Relaxed crystal structures

Be2BPN4 (I-4), relaxed in r2SCANh:
{"group": "I-4", "cell": {"a": 3.895, "c": 7.565}, "sites": [["Be", "2a", 0, 0, 0], ["P", "2b", 0, 0, 0.5], ["Be", "2c", 0, 0.5, 0.25], ["B", "2d", 0, 0.5, 0.75], ["N", "8g", 0.2762, 0.2425, 0.1278]]}

Be2B2PN5 (C2), relaxed in r2SCAN:
{"group": "I2", "cell": {"a": 6.059, "b": 3.831, "c": 5.99, "beta": 89.23}, "sites": [["P", "2a", 0, 0, 0], ["Be", "4c", 0.1929, 0.0192, 0.4037], ["B", "4c", 0.4036, 0.0085, 0.8078], ["N", "2b", 0, 0.2994, 0.5], ["N", "4c", 0.198, 0.2502, 0.8881], ["N", "4c", 0.4133, 0.2526, 0.2981]]}

Be2BPN4 (I-42m), relaxed in r2SCAN:
{"group": "I-42m", "cell": {"a": 3.811, "c": 7.896}, "sites": [["B", "2a", 0, 0, 0], ["P", "2b", 0, 0, 0.5], ["Be", "4d", 0, 0.5, 0.25], ["N", "8i", 0.2445, 0.2445, 0.1169]]}

Be2BPN4 (Pc), relaxed in r2SCAN:
{"group": "Pn", "cell": {"a": 5.519, "b": 4.697, "c": 4.477, "beta": 90.02}, "sites": [["P", "2a", 0.125, 0.8271, 0], ["B", "2a", 0.3749, 0.3282, 0.0003], ["Be", "2a", 0.6245, 0.8317, -0.0009], ["Be", "2a", 0.8738, 0.3389, -0.0007], ["N", "2a", 0.1083, 0.8174, 0.3692], ["N", "2a", 0.3831, 0.3207, 0.3558], ["N", "2a", 0.6416, 0.8393, 0.3883], ["N", "2a", 0.8655, 0.3527, 0.3889]]}

LiB2PN4 (I-42m), relaxed in r2SCAN:
{"group": "I-42m", "cell": {"a": 3.87, "c": 7.623}, "sites": [["Li", "2a", 0, 0, 0], ["B", "4d", 0, 0.5, 0.25], ["P", "2b", 0, 0, 0.5], ["N", "8i", 0.2303, 0.2303, 0.362]]}

Be2BPN4 (I-4), relaxed in PBEsol:
{"group": "I-4", "cell": {"a": 3.9, "c": 7.583}, "sites": [["Be", "2a", 0, 0, 0], ["P", "2b", 0, 0, 0.5], ["Be", "2c", 0, 0.5, 0.25], ["B", "2d", 0, 0.5, 0.75], ["N", "8g", 0.2755, 0.2412, 0.1283]]}

Be2BPN4 (P21/c), relaxed in r2SCAN:
{"group": "P2_1/n", "cell": {"a": 5.55, "b": 9.387, "c": 4.573, "beta": 89.88}, "sites": [["P", "4e", 0.2382, 0.4131, 0.3253], ["B", "4e", 0.4969, 0.1674, 0.3307], ["Be", "4e", -0.0166, 0.1688, 0.3251], ["Be", "4e", 0.7449, 0.4213, 0.1773], ["N", "4e", 0.0078, 0.3317, 0.181], ["N", "4e", 0.4787, 0.325, 0.2148], ["N", "4e", 0.251, 0.0767, 0.289], ["N", "4e", 0.7224, 0.0919, 0.1895]]}

Be2BPN4 (Pc), relaxed in r2SCAN:
{"group": "Pc", "cell": {"a": 5.52, "b": 4.692, "c": 8.938, "beta": 90.01}, "sites": [["P", "2a", 0.125, 0.6546, 0], ["Be", "2a", 0.6258, 0.6562, -0.0001], ["B", "2a", 0.3759, 0.1555, -0.0002], ["Be", "2a", 0.8744, 0.1637, 0.0003], ["P", "2a", 0.626, -0.0032, 0.25], ["Be", "2a", 0.1249, -0.0041, 0.2496], ["B", "2a", 0.8751, 0.4963, 0.2503], ["Be", "2a", 0.3757, 0.496, 0.2493], ["N", "2a", 0.108, 0.6453, 0.1847], ["N", "2a", 0.643, 0.6641, 0.1935], ["N", "2a", 0.3848, 0.1489, 0.1783], ["N", "2a", 0.8656, 0.1776, 0.1947], ["N", "2a", 0.6094, 0.996, 0.4344], ["N", "2a", 0.1416, 0.0103, 0.4441], ["N", "2a", 0.8839, 0.4982, 0.4274], ["N", "2a", 0.3666, 0.5231, 0.4441]]}
